Relaxed structures from a DFT study of Sn at the coincidence interface of Mo(110) with β-Si3N4(0001)

They can include metastable forms and reference structures, such as a clean host or a free molecule. Learned potentials proposed many of the starting structures, and made any amorphous part.

A periodic cell (Mo89N64Si48Sn), relaxed in r2SCAN with the first 43 atoms held:
202
Lattice="0 7.7175 0 -13.6428 0 0 -1.589 -1.1952 25.0863" pbc="T T T"
Mo -8.42 0.877 0.298
Mo -11.044 1.123 0.42
Mo -5.679 1.087 0.377
Mo -12.134 3.573 0.398
Mo -6.43 3.648 0.365
Mo -1.152 3.65 0.389
Mo -9.145 3.692 0.401
Mo -12.894 6.326 0.419
Mo -1.97 6.362 0.403
Mo -0.095 1.065 0.539
Mo -3.803 3.901 0.468
Mo -4.747 6.328 0.488
Mo -2.956 1.171 0.599
Mo -10.226 6.048 0.669
Mo -7.429 6.262 0.733
N -11.529 1.501 22.033
N -2.222 1.028 22.066
N -6.637 1.457 22.091
Si -14.833 2.458 22.116
N -9.056 4.964 22.099
N -4.761 5.199 22.065
N -13.46 5.405 22.12
Si -10.848 -0.092 22.189
Si -8.401 1.648 22.213
Si -4.013 3.615 22.18
N -2.261 3.849 22.215
Si -1.586 5.47 22.223
Si -7.99 6.339 22.232
N -9.079 0.025 22.329
N -4.514 -0.034 23.431
Si -12.052 2.371 23.426
N -13.751 2.521 23.428
Si -2.784 0.249 23.51
Si -5.623 1.343 23.496
Si -12.49 5.491 23.542
Si -5.175 6.053 23.508
N -11.491 -0.788 23.635
N -8.998 2.539 23.582
N -4.45 2.666 23.573
N -11.335 4.028 23.596
Si -9.538 4.213 23.588
N -6.906 6.341 23.62
N -2.11 6.243 23.74
Mo -10.162 2.347 2.571
Mo -7.419 2.39 2.602
Mo -1.985 2.441 2.65
Mo -0.179 4.967 2.596
Mo -11.99 7.506 2.637
Mo -6.506 -0.114 2.715
Mo -12.911 2.383 2.696
Mo -4.712 2.431 2.672
Mo -11.086 4.9 2.678
Mo -8.317 4.913 2.74
Mo -5.603 4.958 2.722
Mo -2.892 5.004 2.677
Mo -9.255 7.537 2.68
Mo -3.82 7.549 2.675
Mo -1.081 7.529 2.668
Mo -13.827 1.098 4.871
Mo -11.082 1.081 4.89
Mo -8.362 1.096 4.872
Mo -5.621 1.106 4.887
Mo -2.899 1.104 4.904
Mo -12.002 3.644 4.879
Mo -9.264 3.647 4.881
Mo -6.526 3.658 4.905
Mo -3.799 3.678 4.904
Mo -1.083 3.682 4.898
Mo -12.908 6.234 4.876
Mo -10.182 6.232 4.888
Mo -7.448 6.24 4.919
Mo -4.724 6.242 4.913
Mo -1.995 6.249 4.895
Mo -12.019 -0.193 7.088
Mo -9.267 -0.204 7.109
Mo -6.538 -0.199 7.141
Mo -3.81 -0.188 7.132
Mo -1.09 -0.195 7.128
Mo -12.922 2.374 7.102
Mo -10.17 2.357 7.095
Mo -7.449 2.38 7.118
Mo -4.717 2.384 7.124
Mo -2.008 2.386 7.122
Mo -13.84 4.945 7.108
Mo -11.099 4.937 7.093
Mo -8.359 4.932 7.098
Mo -5.62 4.955 7.141
Mo -2.909 4.968 7.147
Mo -5.649 1.037 9.315
Mo -13.868 1.128 9.336
Mo -11.108 1.081 9.292
Mo -8.347 1.07 9.337
Mo -12.019 3.593 9.29
Mo -9.29 3.648 9.345
Mo -6.566 3.668 9.299
Mo -12.913 6.201 9.31
Mo -10.167 6.214 9.253
Mo -2.926 1.066 9.367
Mo -3.82 3.678 9.384
Mo -1.125 3.662 9.355
Mo -7.448 6.203 9.353
Mo -4.76 6.222 9.433
Mo -2.044 6.256 9.394
Mo -12.039 -0.223 11.389
Mo -9.253 -0.225 11.426
Mo -4.768 2.418 11.375
Mo -13.777 4.948 11.43
Mo -1.053 -0.168 11.524
Mo -10.194 2.223 11.548
Mo -7.429 2.384 11.5
Mo -6.511 -0.105 11.636
Mo -12.905 2.355 11.568
Mo -8.305 4.811 11.629
Mo -2.095 2.267 11.729
Sn -11.076 4.879 11.66
Mo -5.681 5.013 11.655
Mo -2.874 4.997 11.659
Mo -3.806 -0.079 11.76
N -2.341 0.676 13.13
N -11.506 1.529 13.402
N -2.364 3.644 13.367
N -6.792 1.328 13.46
Si -4.108 3.522 13.505
N -4.669 5.193 13.506
Si -1.32 6.135 13.468
Si -10.94 -0.156 13.557
Si -8.529 1.596 13.601
Si -14.299 3.368 13.593
N -8.847 4.934 13.631
Si -7.94 6.387 13.622
N -9.174 -0.045 13.665
N -13.661 5.014 13.784
N -4.569 0.037 14.713
Si -2.817 0.274 14.806
Si -5.693 1.406 14.842
Si -12.002 2.308 14.889
N -11.31 3.929 14.857
Si -9.544 4.1 14.938
Si -5.216 6.121 14.878
N -13.751 2.508 14.99
N -8.915 2.474 15.035
N -4.612 2.781 14.982
Si -12.421 5.266 14.997
N -6.95 6.357 15.043
N -2.022 6.453 14.996
N -11.458 6.722 14.991
N -2.302 1.103 16.282
Si -1.204 2.479 16.334
N -2.26 3.895 16.286
Si -10.848 -0.167 16.413
N -9.086 0.004 16.411
N -11.564 1.441 16.352
N -6.616 1.445 16.355
Si -8.373 1.617 16.432
Si -4.028 3.681 16.361
N -9.074 4.918 16.411
N -13.414 5.324 16.437
N -4.746 5.293 16.353
Si -1.535 5.503 16.374
Si -8.011 6.321 16.435
N -4.55 0.029 17.737
Si -2.792 0.226 17.742
Si -5.602 1.446 17.777
Si -12.097 2.289 17.777
N -13.869 2.427 17.788
N -4.537 2.853 17.808
N -11.376 3.899 17.809
Si -9.608 4.08 17.834
Si -5.263 6.133 17.794
N -2.036 6.348 17.816
N -8.854 2.484 17.861
Si -12.422 5.318 17.855
N -7.026 6.3 17.869
N -11.36 6.727 17.859
N -2.277 1.041 19.204
N -11.594 1.45 19.219
N -6.59 1.472 19.231
Si -1.22 2.456 19.222
N -2.263 3.877 19.241
N -4.781 5.272 19.232
Si -10.833 -0.142 19.291
N -9.074 0.031 19.327
Si -8.354 1.64 19.298
Si -4.022 3.68 19.256
N -9.092 4.92 19.27
N -13.425 5.357 19.282
Si -1.555 5.491 19.275
Si -8.027 6.326 19.308
Si -2.795 0.195 20.646
Si -12.099 2.326 20.629
N -13.863 2.454 20.646
N -11.356 -0.959 20.743
N -4.556 0.008 20.678
Si -5.602 1.432 20.666
N -8.859 2.487 20.733
N -4.517 2.816 20.692
N -11.38 3.936 20.72
Si -9.604 4.09 20.709
Si -12.425 5.357 20.708
Si -5.273 6.11 20.674
N -7.03 6.316 20.741
N -2.069 6.31 20.731

A periodic cell (Mo89N64Si48Sn), relaxed in r2SCAN with the first 43 atoms held:
202
Lattice="0 7.7175 0 -13.6428 0 0 -1.589 -1.1952 25.0863" pbc="T T T"
Mo -8.42 0.877 0.298
Mo -11.044 1.123 0.42
Mo -5.679 1.087 0.377
Mo -12.134 3.573 0.398
Mo -6.43 3.648 0.365
Mo -1.152 3.65 0.389
Mo -9.145 3.692 0.401
Mo -12.894 6.326 0.419
Mo -1.97 6.362 0.403
Mo -0.095 1.065 0.539
Mo -3.803 3.901 0.468
Mo -4.747 6.328 0.488
Mo -2.956 1.171 0.599
Mo -10.226 6.048 0.669
Mo -7.429 6.262 0.733
N -11.529 1.501 22.033
N -2.222 1.028 22.066
N -6.637 1.457 22.091
Si -14.833 2.458 22.116
N -9.056 4.964 22.099
N -4.761 5.199 22.065
N -13.46 5.405 22.12
Si -10.848 -0.092 22.189
Si -8.401 1.648 22.213
Si -4.013 3.615 22.18
N -2.261 3.849 22.215
Si -1.586 5.47 22.223
Si -7.99 6.339 22.232
N -9.079 0.025 22.329
N -4.514 -0.034 23.431
Si -12.052 2.371 23.426
N -13.751 2.521 23.428
Si -2.784 0.249 23.51
Si -5.623 1.343 23.496
Si -12.49 5.491 23.542
Si -5.175 6.053 23.508
N -11.491 -0.788 23.635
N -8.998 2.539 23.582
N -4.45 2.666 23.573
N -11.335 4.028 23.596
Si -9.538 4.213 23.588
N -6.906 6.341 23.62
N -2.11 6.243 23.74
Mo -10.151 2.361 2.576
Mo -7.405 2.405 2.598
Mo -0.166 4.98 2.602
Mo -11.98 7.52 2.642
Mo -6.498 -0.103 2.717
Mo -12.9 2.397 2.694
Mo -4.7 2.442 2.671
Mo -1.967 2.449 2.656
Mo -11.077 4.913 2.682
Mo -8.31 4.93 2.744
Mo -5.589 4.971 2.719
Mo -2.88 5.015 2.673
Mo -1.07 7.542 2.667
Mo -9.247 7.554 2.678
Mo -3.804 7.559 2.679
Mo -13.795 1.123 4.887
Mo -11.065 1.111 4.892
Mo -8.346 1.118 4.88
Mo -5.594 1.131 4.883
Mo -2.871 1.126 4.902
Mo -11.988 3.675 4.889
Mo -9.245 3.675 4.884
Mo -6.504 3.684 4.903
Mo -3.768 3.702 4.904
Mo -1.061 3.708 4.898
Mo -12.889 6.257 4.881
Mo -10.168 6.26 4.897
Mo -7.419 6.269 4.907
Mo -4.697 6.265 4.91
Mo -1.963 6.272 4.906
Mo -11.978 -0.154 7.114
Mo -9.23 -0.162 7.099
Mo -6.509 -0.156 7.138
Mo -3.768 -0.156 7.136
Mo -1.055 -0.15 7.131
Mo -12.888 2.425 7.116
Mo -10.149 2.41 7.085
Mo -7.397 2.415 7.098
Mo -4.675 2.419 7.114
Mo -1.961 2.423 7.133
Mo -11.071 4.986 7.115
Mo -8.33 4.99 7.099
Mo -5.577 4.994 7.131
Mo -2.868 5.002 7.147
Mo -13.786 4.988 7.152
Mo -11.073 1.118 9.294
Mo -8.321 1.145 9.314
Mo -5.607 1.069 9.307
Mo -9.198 3.734 9.26
Mo -6.496 3.717 9.279
Mo -12.87 6.283 9.335
Mo -10.153 6.263 9.35
Mo -7.403 6.255 9.348
Mo -2.878 1.112 9.362
Mo -13.817 1.18 9.367
Mo -11.942 3.686 9.364
Mo -3.764 3.716 9.379
Mo -1.069 3.73 9.379
Mo -4.703 6.266 9.42
Mo -1.981 6.286 9.417
Mo -9.155 -0.119 11.381
Mo -4.719 2.425 11.361
Mo -1.043 -0.172 11.549
Mo -12.04 -0.08 11.513
Mo -7.33 2.431 11.506
Mo -8.261 4.867 11.534
Mo -13.592 5.013 11.499
Mo -6.462 -0.092 11.618
Mo -12.958 2.383 11.588
Sn -10.172 2.523 11.574
Mo -10.955 5.196 11.622
Mo -3.782 -0.036 11.743
Mo -2.041 2.304 11.717
Mo -2.863 4.999 11.659
Mo -5.647 5.057 11.653
N -2.346 0.683 13.139
N -2.361 3.654 13.366
N -11.797 1.157 13.469
N -6.733 1.289 13.454
Si -4.104 3.509 13.503
N -9.196 4.993 13.499
N -4.66 5.175 13.506
Si -1.338 6.101 13.477
Si -10.9 -0.38 13.616
N -9.171 -0.042 13.641
Si -8.441 1.54 13.585
Si -14.311 3.359 13.61
Si -8.028 6.308 13.56
N -13.657 5 13.797
N -4.584 -0.003 14.736
Si -2.83 0.25 14.811
N -11.382 3.756 14.835
Si -5.673 1.38 14.851
Si -12.109 2.122 14.87
Si -9.64 4.043 14.881
Si -5.252 6.085 14.86
N -8.904 2.45 14.972
N -13.824 2.472 15.001
N -4.609 2.761 14.981
Si -12.432 5.145 15.03
N -7.018 6.242 14.974
N -2.022 6.437 15.006
N -11.405 6.553 15.069
N -2.338 1.08 16.295
N -6.63 1.412 16.343
N -2.29 3.881 16.298
N -4.783 5.27 16.344
Si -10.862 -0.243 16.443
N -9.103 -0.034 16.396
N -11.62 1.342 16.36
Si -8.39 1.584 16.404
Si -1.25 2.457 16.35
Si -4.053 3.666 16.363
N -9.118 4.863 16.359
Si -1.551 5.481 16.387
Si -8.046 6.263 16.398
N -13.436 5.266 16.458
N -4.574 0.006 17.745
Si -2.817 0.205 17.752
Si -5.621 1.425 17.776
Si -12.123 2.241 17.769
N -13.894 2.4 17.79
N -8.871 2.45 17.835
N -4.56 2.836 17.808
N -11.395 3.852 17.796
Si -9.63 4.043 17.81
Si -5.29 6.111 17.785
N -7.055 6.263 17.835
N -2.05 6.332 17.825
Si -12.438 5.273 17.872
N -11.364 6.672 17.894
N -2.296 1.029 19.207
N -11.61 1.424 19.22
N -6.605 1.456 19.229
Si -1.235 2.44 19.227
N -2.278 3.863 19.245
N -9.102 4.893 19.246
N -4.799 5.259 19.226
Si -10.845 -0.165 19.301
N -9.086 0.012 19.32
Si -8.368 1.621 19.288
Si -4.038 3.667 19.254
N -13.438 5.333 19.295
Si -1.567 5.476 19.282
Si -8.041 6.304 19.29
Si -12.104 2.316 20.626
N -13.869 2.446 20.644
N -4.565 0 20.679
Si -2.804 0.189 20.652
Si -5.61 1.425 20.664
N -8.865 2.477 20.725
N -4.526 2.81 20.693
N -11.383 3.927 20.714
Si -9.605 4.083 20.703
Si -12.429 5.346 20.713
Si -5.283 6.102 20.67
N -7.041 6.305 20.727
N -2.077 6.304 20.734
N -11.359 -0.972 20.756

A periodic cell (Mo89N64Si48Sn), relaxed in r2SCAN with the first 43 atoms held:
202
Lattice="0 7.7175 0 -13.6428 0 0 -1.589 -1.1952 25.0863" pbc="T T T"
Mo -8.42 0.877 0.298
Mo -11.044 1.123 0.42
Mo -5.679 1.087 0.377
Mo -12.134 3.573 0.398
Mo -6.43 3.648 0.365
Mo -1.152 3.65 0.389
Mo -9.145 3.692 0.401
Mo -12.894 6.326 0.419
Mo -1.97 6.362 0.403
Mo -0.095 1.065 0.539
Mo -3.803 3.901 0.468
Mo -4.747 6.328 0.488
Mo -2.956 1.171 0.599
Mo -10.226 6.048 0.669
Mo -7.429 6.262 0.733
N -11.529 1.501 22.033
N -2.222 1.028 22.066
N -6.637 1.457 22.091
Si -14.833 2.458 22.116
N -9.056 4.964 22.099
N -4.761 5.199 22.065
N -13.46 5.405 22.12
Si -10.848 -0.092 22.189
Si -8.401 1.648 22.213
Si -4.013 3.615 22.18
N -2.261 3.849 22.215
Si -1.586 5.47 22.223
Si -7.99 6.339 22.232
N -9.079 0.025 22.329
N -4.514 -0.034 23.431
Si -12.052 2.371 23.426
N -13.751 2.521 23.428
Si -2.784 0.249 23.51
Si -5.623 1.343 23.496
Si -12.49 5.491 23.542
Si -5.175 6.053 23.508
N -11.491 -0.788 23.635
N -8.998 2.539 23.582
N -4.45 2.666 23.573
N -11.335 4.028 23.596
Si -9.538 4.213 23.588
N -6.906 6.341 23.62
N -2.11 6.243 23.74
Mo -10.148 2.355 2.575
Mo -7.407 2.399 2.6
Mo -0.163 4.972 2.595
Mo -11.976 7.515 2.638
Mo -6.497 -0.108 2.719
Mo -12.9 2.39 2.694
Mo -4.701 2.437 2.675
Mo -1.97 2.444 2.653
Mo -11.075 4.905 2.68
Mo -8.306 4.922 2.744
Mo -5.591 4.963 2.719
Mo -2.883 5.01 2.674
Mo -9.246 7.546 2.677
Mo -1.069 7.535 2.669
Mo -3.809 7.556 2.674
Mo -13.792 1.115 4.878
Mo -11.06 1.096 4.887
Mo -8.343 1.108 4.882
Mo -5.601 1.119 4.887
Mo -2.874 1.119 4.901
Mo -11.978 3.662 4.883
Mo -9.244 3.658 4.885
Mo -6.506 3.671 4.91
Mo -3.773 3.694 4.906
Mo -1.063 3.697 4.896
Mo -12.882 6.248 4.877
Mo -10.158 6.245 4.893
Mo -7.428 6.251 4.911
Mo -4.703 6.254 4.914
Mo -1.961 6.265 4.89
Mo -11.973 -0.182 7.103
Mo -9.237 -0.178 7.107
Mo -6.513 -0.175 7.126
Mo -3.772 -0.172 7.124
Mo -1.066 -0.167 7.126
Mo -12.883 2.397 7.106
Mo -10.146 2.387 7.102
Mo -7.413 2.404 7.116
Mo -4.677 2.406 7.117
Mo -1.958 2.402 7.118
Mo -13.788 4.967 7.127
Mo -11.068 4.96 7.107
Mo -8.327 4.959 7.126
Mo -5.591 4.98 7.143
Mo -2.87 4.986 7.13
Mo -5.616 1.04 9.302
Mo -13.793 1.146 9.326
Mo -11.067 1.128 9.317
Mo -8.33 1.107 9.331
Mo -9.244 3.683 9.314
Mo -6.497 3.678 9.347
Mo -3.729 3.725 9.345
Mo -10.153 6.215 9.339
Mo -7.414 6.238 9.343
Mo -12.865 6.257 9.317
Mo -2.88 1.107 9.376
Mo -11.944 3.652 9.365
Mo -1.054 3.713 9.359
Mo -4.707 6.24 9.388
Mo -1.959 6.272 9.373
Mo -9.185 -0.183 11.402
Mo -1.023 -0.184 11.529
Mo -12.004 -0.143 11.459
Mo -7.534 2.395 11.5
Sn -4.787 2.388 11.523
Mo -13.589 4.963 11.488
Mo -12.913 2.347 11.581
Mo -10.194 2.347 11.59
Mo -8.325 4.839 11.566
Mo -10.984 5.003 11.568
Mo -2.84 5.035 11.641
Mo -5.646 5.137 11.616
Mo -3.697 -0.191 11.661
Mo -6.467 -0.117 11.656
Mo -1.926 2.265 11.657
N -2.368 0.66 13.096
N -11.56 1.411 13.334
N -2.398 3.612 13.297
N -6.82 1.316 13.475
N -9.116 4.972 13.534
N -4.676 5.196 13.55
Si -1.294 6.157 13.474
Si -10.915 -0.317 13.568
Si -8.554 1.583 13.603
Si -14.328 3.358 13.576
Si -4.089 3.601 13.625
Si -8.018 6.338 13.584
N -9.189 -0.051 13.668
N -13.674 4.997 13.796
N -4.613 0.022 14.751
Si -2.855 0.255 14.786
Si -12.056 2.223 14.84
N -11.369 3.847 14.841
Si -5.731 1.387 14.858
Si -9.618 4.072 14.909
Si -5.265 6.11 14.89
N -13.8 2.468 14.963
N -8.933 2.471 15.031
N -4.634 2.764 15.005
Si -12.446 5.205 15.015
N -7.019 6.277 15.005
N -2.035 6.445 14.99
N -11.466 6.65 15.025
N -2.339 1.087 16.271
N -11.608 1.397 16.329
Si -1.237 2.456 16.322
N -2.292 3.883 16.271
Si -10.873 -0.199 16.423
N -9.114 -0.01 16.41
N -6.646 1.429 16.365
Si -8.403 1.605 16.433
Si -4.058 3.672 16.39
N -9.124 4.898 16.383
N -13.443 5.292 16.447
N -4.785 5.279 16.364
Si -1.56 5.492 16.373
Si -8.053 6.294 16.42
N -4.576 0.016 17.748
Si -2.817 0.215 17.74
Si -5.626 1.43 17.787
Si -12.123 2.267 17.757
N -13.895 2.411 17.772
N -4.56 2.839 17.823
N -11.4 3.878 17.796
Si -9.635 4.066 17.825
Si -5.292 6.122 17.8
N -2.057 6.337 17.814
N -8.878 2.472 17.86
Si -12.444 5.298 17.862
N -7.057 6.284 17.852
N -11.38 6.705 17.871
N -2.293 1.033 19.198
N -11.613 1.44 19.207
N -6.607 1.463 19.238
Si -1.234 2.446 19.216
N -2.278 3.869 19.235
N -4.8 5.264 19.234
Si -10.85 -0.151 19.292
N -9.09 0.024 19.324
Si -8.371 1.633 19.3
Si -4.037 3.673 19.264
N -9.109 4.911 19.258
N -13.44 5.345 19.288
Si -1.569 5.484 19.276
Si -8.045 6.318 19.302
Si -2.802 0.192 20.648
Si -12.106 2.32 20.624
N -13.871 2.449 20.638
N -11.364 -0.963 20.747
N -4.564 0.004 20.679
Si -5.609 1.427 20.668
N -8.867 2.484 20.733
N -4.524 2.811 20.696
N -11.387 3.931 20.714
Si -9.61 4.088 20.709
Si -12.432 5.352 20.709
Si -5.282 6.107 20.676
N -7.04 6.312 20.733
N -2.077 6.306 20.73

A periodic cell (Mo89N64Si48Sn), relaxed in r2SCAN with the first 43 atoms held:
202
Lattice="0 7.7175 0 -13.6428 0 0 -1.589 -1.1952 25.0863" pbc="T T T"
Mo -8.42 0.877 0.298
Mo -11.044 1.123 0.42
Mo -5.679 1.087 0.377
Mo -12.134 3.573 0.398
Mo -6.43 3.648 0.365
Mo -1.152 3.65 0.389
Mo -9.145 3.692 0.401
Mo -12.894 6.326 0.419
Mo -1.97 6.362 0.403
Mo -0.095 1.065 0.539
Mo -3.803 3.901 0.468
Mo -4.747 6.328 0.488
Mo -2.956 1.171 0.599
Mo -10.226 6.048 0.669
Mo -7.429 6.262 0.733
N -11.529 1.501 22.033
N -2.222 1.028 22.066
N -6.637 1.457 22.091
Si -14.833 2.458 22.116
N -9.056 4.964 22.099
N -4.761 5.199 22.065
N -13.46 5.405 22.12
Si -10.848 -0.092 22.189
Si -8.401 1.648 22.213
Si -4.013 3.615 22.18
N -2.261 3.849 22.215
Si -1.586 5.47 22.223
Si -7.99 6.339 22.232
N -9.079 0.025 22.329
N -4.514 -0.034 23.431
Si -12.052 2.371 23.426
N -13.751 2.521 23.428
Si -2.784 0.249 23.51
Si -5.623 1.343 23.496
Si -12.49 5.491 23.542
Si -5.175 6.053 23.508
N -11.491 -0.788 23.635
N -8.998 2.539 23.582
N -4.45 2.666 23.573
N -11.335 4.028 23.596
Si -9.538 4.213 23.588
N -6.906 6.341 23.62
N -2.11 6.243 23.74
Mo -10.161 2.359 2.574
Mo -7.415 2.403 2.599
Mo -0.175 4.976 2.603
Mo -11.989 7.516 2.641
Mo -6.505 -0.104 2.714
Mo -12.908 2.393 2.693
Mo -4.706 2.44 2.671
Mo -1.976 2.446 2.655
Mo -11.086 4.911 2.679
Mo -8.319 4.926 2.74
Mo -5.599 4.966 2.719
Mo -2.888 5.012 2.675
Mo -1.076 7.537 2.668
Mo -9.253 7.55 2.678
Mo -3.814 7.556 2.679
Mo -13.815 1.119 4.887
Mo -11.081 1.105 4.89
Mo -8.368 1.113 4.876
Mo -5.616 1.125 4.881
Mo -2.886 1.121 4.904
Mo -11.999 3.667 4.889
Mo -9.265 3.666 4.882
Mo -6.526 3.676 4.9
Mo -3.784 3.695 4.905
Mo -1.07 3.703 4.895
Mo -12.898 6.254 4.882
Mo -10.183 6.253 4.893
Mo -7.441 6.258 4.911
Mo -4.714 6.259 4.906
Mo -1.975 6.263 4.906
Mo -12.004 -0.175 7.117
Mo -9.267 -0.167 7.099
Mo -6.535 -0.164 7.117
Mo -3.785 -0.164 7.113
Mo -1.074 -0.17 7.125
Mo -12.909 2.407 7.121
Mo -10.178 2.398 7.101
Mo -7.434 2.41 7.107
Mo -4.704 2.414 7.11
Mo -1.984 2.413 7.132
Mo -13.818 4.969 7.149
Mo -11.093 4.965 7.112
Mo -8.367 4.978 7.104
Mo -5.601 4.984 7.128
Mo -2.883 4.988 7.144
Mo -11.094 1.131 9.314
Mo -8.356 1.127 9.303
Mo -5.636 1.066 9.285
Mo -2.886 1.129 9.335
Mo -9.265 3.678 9.326
Mo -6.562 3.711 9.278
Mo -10.181 6.234 9.342
Mo -7.457 6.24 9.318
Mo -12.896 6.257 9.33
Mo -13.841 1.168 9.372
Mo -11.97 3.669 9.379
Mo -3.791 3.712 9.38
Mo -1.082 3.71 9.398
Mo -4.756 6.228 9.356
Mo -1.989 6.275 9.403
Mo -4.788 2.494 11.34
Mo -9.205 -0.135 11.406
Mo -12.037 -0.133 11.467
Mo -7.416 2.435 11.484
Mo -13.606 4.973 11.511
Mo -1.022 -0.173 11.581
Mo -6.605 -0.086 11.593
Mo -10.206 2.337 11.582
Mo -12.901 2.376 11.583
Mo -8.339 4.843 11.55
Mo -5.695 5.043 11.644
Mo -10.989 5.054 11.584
Sn -3.862 -0.1 11.718
Mo -2.9 4.969 11.694
Mo -2.058 2.257 11.765
N -2.135 0.772 13.263
N -11.559 1.416 13.348
N -2.355 3.65 13.384
N -6.779 1.306 13.45
Si -4.102 3.465 13.512
N -9.119 4.983 13.521
N -4.685 5.125 13.501
Si -1.402 6.046 13.479
Si -10.902 -0.295 13.576
Si -8.511 1.591 13.582
Si -14.298 3.343 13.615
Si -8.001 6.338 13.574
N -9.17 -0.041 13.662
N -13.669 5 13.79
N -4.559 -0.005 14.765
Si -2.795 0.267 14.829
Si -5.681 1.359 14.844
N -11.354 3.857 14.839
Si -12.031 2.229 14.861
Si -9.603 4.075 14.9
Si -5.224 6.08 14.862
N -13.765 2.474 15.002
N -8.906 2.475 15.012
N -4.595 2.73 14.991
Si -12.44 5.216 15.013
N -6.991 6.266 14.987
N -2.04 6.42 15.015
N -11.452 6.658 15.025
N -2.302 1.078 16.314
N -11.575 1.4 16.341
N -6.621 1.411 16.349
Si -1.213 2.451 16.35
N -2.267 3.868 16.298
N -4.767 5.256 16.347
Si -10.85 -0.2 16.425
N -9.091 -0.014 16.399
Si -8.376 1.602 16.417
Si -4.036 3.65 16.364
N -9.105 4.898 16.374
N -13.428 5.295 16.45
Si -1.55 5.477 16.391
Si -8.026 6.29 16.406
N -4.559 0.004 17.753
Si -2.802 0.205 17.759
Si -5.609 1.42 17.777
Si -12.101 2.267 17.767
N -13.87 2.409 17.794
N -8.856 2.47 17.847
N -4.544 2.828 17.813
N -11.381 3.878 17.797
Si -9.615 4.063 17.816
Si -5.273 6.107 17.785
N -7.039 6.275 17.844
N -2.047 6.326 17.829
Si -12.429 5.296 17.863
N -11.363 6.704 17.872
N -2.28 1.027 19.212
N -11.594 1.439 19.215
N -6.595 1.457 19.231
Si -1.223 2.441 19.226
N -2.268 3.861 19.247
N -4.791 5.255 19.229
Si -10.836 -0.153 19.294
N -9.077 0.021 19.32
Si -8.358 1.631 19.292
Si -4.029 3.664 19.257
N -9.096 4.908 19.253
N -13.429 5.342 19.289
Si -1.56 5.475 19.284
Si -8.031 6.315 19.294
Si -12.098 2.321 20.625
N -13.863 2.448 20.647
N -11.356 -0.965 20.748
N -4.56 0 20.681
Si -2.799 0.188 20.652
Si -5.605 1.424 20.665
N -8.86 2.482 20.728
N -4.52 2.809 20.696
N -11.379 3.932 20.716
Si -9.602 4.087 20.703
Si -12.425 5.351 20.71
Si -5.278 6.102 20.669
N -7.036 6.309 20.732
N -2.073 6.303 20.735
